Relaxed surfaces of C9Hf3Zr7SbTl (P3m1)

Miller indices refer to the conventional cell with roughly a = 3.3 Å, c = 31.6 Å. A slab's termination, or an adsorbate's site, needn't be the most stable one. Unless it was free, the lattice is the bulk crystal's, which may come from another functional.

A (0001) slab (9 C, 3 Hf, 1 Sb, 1 Tl and 7 Zr atoms), relaxed in r2SCAN with the first 15 atoms held:
21
Lattice="3.3362 0 0 -1.6681 2.8892 0 0 0 43.8781" pbc="T T F"
Zr 0 1.926 12.631
C 0 0 13.919
Zr 1.668 0.963 15.301
C 0 1.926 16.655
Hf 0 0 17.971
C 1.668 0.963 19.3
Zr 0 1.926 20.652
C 0 0 22.024
Hf 1.668 0.963 23.34
C 0 1.926 24.671
Hf 0 0 25.996
C 1.668 0.963 27.322
Zr 0 1.926 28.67
C 0 0 30.057
Zr 1.668 0.963 31.353
Tl 0 1.926 7.386
Zr 0 0 9.986
C 1.668 0.963 11.142
C 0 1.926 32.823
Zr 0 0 34.006
Sb 1.668 0.963 36.441

A (10-13) slab (36 C, 12 Hf, 4 Sb, 4 Tl and 28 Zr atoms), relaxed in r2SCAN with the first 32 atoms held:
84
Lattice="3.3362 0 0 1.6681 32.8396 0 0 0 25.8761" pbc="T T F"
C 1.668 3.843 10.874
Zr 3.336 29.741 10.971
C 3.336 22.738 11.052
C 3.336 9.4 11.396
Hf 3.336 2.31 11.453
C 1.668 28.182 11.543
Zr 1.668 21.242 11.641
Zr 1.668 7.731 11.938
C 1.668 0.778 12.032
Hf 3.336 26.646 12.121
C 3.336 19.546 12.176
C 3.336 6.227 12.525
Hf 1.668 32.079 12.61
C 1.668 25.123 12.703
Zr 1.668 18.189 12.803
Zr 1.668 4.635 13.088
Tl 3.336 15.53 13.074
C 3.336 30.556 13.191
Sb 1.668 12.578 13.264
Zr 3.336 23.563 13.275
Zr 3.336 10.041 13.568
C 3.336 3.08 13.661
C 1.668 21.975 13.839
Zr 1.668 28.978 13.758
Hf 1.668 1.547 14.24
C 1.668 8.637 14.183
C 3.336 27.419 14.33
Zr 3.336 20.479 14.428
Zr 3.336 6.969 14.725
C 3.336 0.015 14.819
Hf 1.668 25.883 14.908
C 1.668 18.783 14.962
Sb 1.668 12.394 5.478
Tl 3.336 14.861 6.858
Zr 1.668 5.966 7.693
Zr 3.336 11.349 7.791
C 3.336 31.758 7.847
Zr 3.336 24.957 7.89
C 3.336 4.637 8.083
Zr 1.668 30.448 8.239
C 1.668 23.561 8.282
C 1.668 10.099 8.603
Hf 1.668 3.008 8.829
C 3.336 28.839 8.817
Zr 3.336 21.984 8.953
C 3.336 1.63 9.291
Zr 3.336 8.557 9.25
C 1.668 20.374 9.417
Hf 1.668 27.454 9.437
C 1.668 6.942 9.641
Hf 3.336 32.814 9.771
Sb 3.336 13.362 9.895
C 3.336 25.853 9.867
Zr 3.336 19.019 9.96
Tl 1.668 16.329 10.074
Zr 3.336 5.41 10.379
C 1.668 31.295 10.396
Zr 1.668 24.325 10.553
Zr 1.668 10.856 10.755
C 1.668 5.447 15.319
Hf 3.336 31.323 15.305
C 3.336 24.36 15.494
Zr 3.336 17.348 15.629
Zr 3.336 3.887 15.94
Tl 1.668 14.587 16.048
C 1.668 29.827 16.037
Zr 1.668 22.794 16.132
Sb 3.336 11.709 16.329
C 1.668 2.208 16.406
Zr 1.668 9.208 16.39
Zr 3.336 28.151 16.473
C 3.336 21.088 16.619
Hf 3.336 0.842 16.866
C 3.336 7.907 16.898
C 1.668 26.724 17.044
Zr 1.668 19.698 17.086
Zr 1.668 6.205 17.491
Hf 3.336 25.153 17.599
C 3.336 32.055 17.589
C 3.336 4.973 17.875
C 3.336 18.038 17.86
C 1.668 23.889 18.031
Hf 1.668 30.753 17.95
Zr 1.668 16.781 18.284

A (10-12) slab (36 C, 12 Hf, 4 Sb, 4 Tl and 28 Zr atoms), relaxed in r2SCAN with the first 26 atoms held:
84
Lattice="3.3362 0 0 0 32.1979 0 0 0 26.3858" pbc="T T F"
C 0 19.071 11.72
C 1.668 3.314 11.782
C 0 8.896 11.821
C 1.668 24.673 11.763
C 0 30.128 11.779
Hf 0 1.837 12.491
Zr 1.668 7.28 12.506
Zr 1.668 17.773 12.462
Zr 0 23.169 12.467
Zr 1.668 28.605 12.48
Tl 0 15.148 12.962
C 1.668 0.361 13.201
C 0 5.832 13.22
C 1.668 21.635 13.166
C 0 27.102 13.185
Sb 1.668 12.224 13.407
Zr 1.668 4.295 13.919
Zr 0 9.722 13.93
Zr 0 20.196 13.883
Hf 1.668 25.622 13.894
Hf 0 31.076 13.91
C 0 2.796 14.624
C 1.668 18.553 14.562
C 0 24.155 14.605
C 1.668 29.609 14.621
C 1.668 8.377 14.664
Sb 1.668 13.108 7.434
C 0 6.601 7.793
C 0 27.824 7.777
Zr 0 10.689 8.198
Zr 1.668 5.32 8.285
Hf 1.668 26.6 8.323
Zr 0 21.112 8.374
Hf 0 32.02 8.488
C 1.668 19.685 8.895
C 1.668 30.782 8.949
C 0 3.771 9.045
C 1.668 9.515 8.954
Tl 1.668 15.768 8.991
C 0 25.109 9.005
Zr 0 7.767 9.578
Zr 0 18.287 9.579
Zr 0 29.048 9.577
Zr 1.668 23.738 9.707
Hf 1.668 2.453 9.771
C 0 0.866 10.338
Sb 0 12.773 10.334
C 0 22.135 10.273
C 1.668 6.344 10.369
C 1.668 27.61 10.353
Zr 0 4.855 11.119
Zr 1.668 10.219 11.056
Zr 1.668 20.687 11.067
Hf 0 26.15 11.108
Hf 1.668 31.565 11.141
Hf 1.668 1.309 15.271
Zr 0 6.76 15.317
Zr 1.668 22.61 15.266
Zr 0 28.116 15.26
Zr 0 17.266 15.351
Tl 1.668 14.628 15.773
C 0 21.115 16.032
C 0 32.038 16.015
C 1.668 5.302 16.097
C 1.668 26.603 16.089
Hf 0 25.015 16.617
Zr 0 3.701 16.677
Zr 1.668 19.698 16.832
Hf 1.668 30.629 16.77
Zr 1.668 9.101 16.853
Sb 0 11.483 16.973
C 1.668 2.328 17.382
C 1.668 23.702 17.354
C 0 7.659 17.519
C 0 17.883 17.466
C 0 28.959 17.452
Zr 1.668 6.256 18.03
Zr 1.668 27.7 17.952
Hf 0 0.835 18.056
Zr 1.668 16.706 18.125
Zr 0 22.149 18.104
Tl 0 14.043 18.521
C 1.668 20.865 18.598
C 1.668 31.799 18.59

A (10-12) slab (36 C, 12 Hf, 4 Sb, 4 Tl and 28 Zr atoms), relaxed in r2SCAN with the first 31 atoms held:
84
Lattice="3.3362 0 0 0 32.1979 0 0 0 26.1823" pbc="T T F"
C 1.668 19.59 11.497
C 0 25.192 11.54
C 0 3.833 11.559
C 1.668 9.414 11.599
C 1.668 30.646 11.556
Zr 0 18.292 12.239
Zr 1.668 23.687 12.244
Hf 1.668 2.356 12.269
Zr 0 7.799 12.283
Zr 0 29.124 12.257
Tl 1.668 15.667 12.739
C 0 22.154 12.944
C 0 0.88 12.979
C 1.668 6.351 12.998
C 1.668 27.62 12.962
Sb 0 12.742 13.185
Zr 0 4.814 13.696
Zr 1.668 10.241 13.707
Zr 1.668 20.715 13.66
Hf 0 26.14 13.671
Hf 1.668 31.595 13.687
C 0 19.071 14.339
C 1.668 3.314 14.402
C 0 8.896 14.441
C 1.668 24.673 14.382
C 0 30.128 14.398
Hf 0 1.837 15.111
Zr 1.668 7.28 15.125
Zr 1.668 17.773 15.081
Zr 0 23.169 15.087
Zr 1.668 28.605 15.099
Sb 0 13.573 7.218
Zr 1.668 11.195 8.009
Zr 1.668 21.645 8.132
Hf 1.668 0.372 8.243
Zr 0 5.752 8.199
Hf 0 27.077 8.215
C 1.668 4.411 8.744
C 0 9.942 8.744
Tl 0 16.288 8.729
C 0 20.215 8.677
C 1.668 25.78 8.731
C 0 31.252 8.755
Zr 1.668 18.814 9.346
Zr 1.668 8.403 9.505
Zr 0 24.213 9.497
Zr 1.668 29.691 9.512
Hf 0 2.919 9.555
C 1.668 22.697 10.048
C 1.668 1.416 10.114
C 0 6.847 10.087
Sb 1.668 13.305 10.143
C 0 28.149 10.07
Zr 0 21.202 10.84
Zr 1.668 5.387 10.922
Zr 0 10.802 10.875
Hf 1.668 26.672 10.918
Hf 0 32.127 10.941
Tl 0 15.111 15.578
C 1.668 0.361 15.795
C 0 5.828 15.845
C 1.668 21.618 15.814
C 0 27.107 15.793
Hf 1.668 25.621 16.543
Hf 0 31.08 16.539
Zr 1.668 4.317 16.594
Zr 0 9.66 16.616
Sb 1.668 12.153 16.616
Zr 0 20.206 16.588
C 0 2.769 17.188
C 1.668 8.4 17.224
C 1.668 18.391 17.205
C 0 24.136 17.157
C 1.668 29.602 17.162
Hf 1.668 1.367 17.826
Zr 0 6.765 17.946
Zr 0 17.242 17.905
Zr 1.668 22.659 17.886
Zr 0 28.15 17.862
C 0 0.147 18.408
Tl 1.668 14.592 18.397
C 0 21.351 18.395
C 1.668 26.878 18.404
C 1.668 5.576 18.461

A (10-11) slab (36 C, 12 Hf, 4 Sb, 4 Tl and 28 Zr atoms), relaxed in r2SCAN with the first 32 atoms held:
84
Lattice="3.3362 0 0 1.6681 31.8066 0 0 0 26.2702" pbc="T T F"
C 1.668 20.268 10.962
Zr 3.336 11.417 11.121
C 1.668 2.028 11.232
Zr 1.668 24.416 11.34
Zr 1.668 6.01 11.595
C 1.668 28.397 11.703
Zr 3.336 19.042 11.817
C 1.668 10.143 11.972
Hf 3.336 0.614 12.07
C 3.336 22.951 12.174
C 3.336 4.58 12.432
Tl 1.668 16.472 12.55
Hf 3.336 26.987 12.542
Zr 3.336 8.595 12.798
C 3.336 31.023 12.91
Zr 1.668 21.582 13.016
Hf 1.668 3.172 13.271
Sb 3.336 13.599 13.255
C 1.668 25.589 13.381
C 1.668 7.216 13.639
Zr 1.668 29.569 13.744
C 3.336 20.006 13.839
Zr 1.668 11.154 13.999
C 3.336 1.765 14.109
Zr 3.336 24.153 14.217
Zr 3.336 5.748 14.473
C 3.336 28.135 14.58
Zr 1.668 18.779 14.694
C 3.336 9.88 14.85
Hf 1.668 0.352 14.947
C 1.668 22.689 15.051
C 1.668 4.318 15.309
Sb 3.336 13.821 7.096
Hf 1.668 3.572 7.769
C 1.668 25.896 7.925
C 1.668 7.628 8.166
Zr 1.668 11.538 8.178
Zr 1.668 29.999 8.199
C 3.336 20.257 8.301
C 3.336 2.323 8.378
Zr 3.336 24.681 8.498
Zr 3.336 6.395 8.711
Tl 3.336 16.527 8.817
C 3.336 28.806 8.83
Zr 1.668 19.268 8.905
C 3.336 10.509 9.105
Hf 1.668 0.914 9.355
C 1.668 23.22 9.382
C 1.668 4.754 9.516
Hf 1.668 27.185 9.649
Zr 1.668 8.847 9.883
Zr 3.336 21.845 10.037
C 1.668 31.304 9.959
Sb 1.668 13.846 10.072
Hf 3.336 3.486 10.479
C 3.336 25.871 10.509
C 3.336 7.459 10.746
Zr 3.336 29.793 10.946
Hf 1.668 26.745 15.345
Tl 3.336 16.176 15.403
Zr 1.668 8.329 15.639
Zr 3.336 21.244 15.845
C 1.668 30.741 15.79
Hf 3.336 2.904 16.169
C 3.336 25.305 16.318
C 3.336 7.019 16.541
C 1.668 19.78 16.739
Zr 3.336 29.385 16.665
Sb 1.668 13.226 16.752
C 1.668 1.486 16.908
Zr 3.336 10.825 16.953
Zr 1.668 23.775 16.995
Zr 1.668 5.407 17.279
C 1.668 27.726 17.453
Zr 3.336 18.525 17.574
Hf 3.336 0.141 17.713
C 1.668 9.455 17.765
C 3.336 4.26 17.928
C 3.336 22.374 17.948
Hf 3.336 26.551 18.046
Tl 1.668 15.928 18.209
Zr 3.336 8.11 18.38
C 3.336 30.762 18.39
Zr 1.668 21.046 18.584
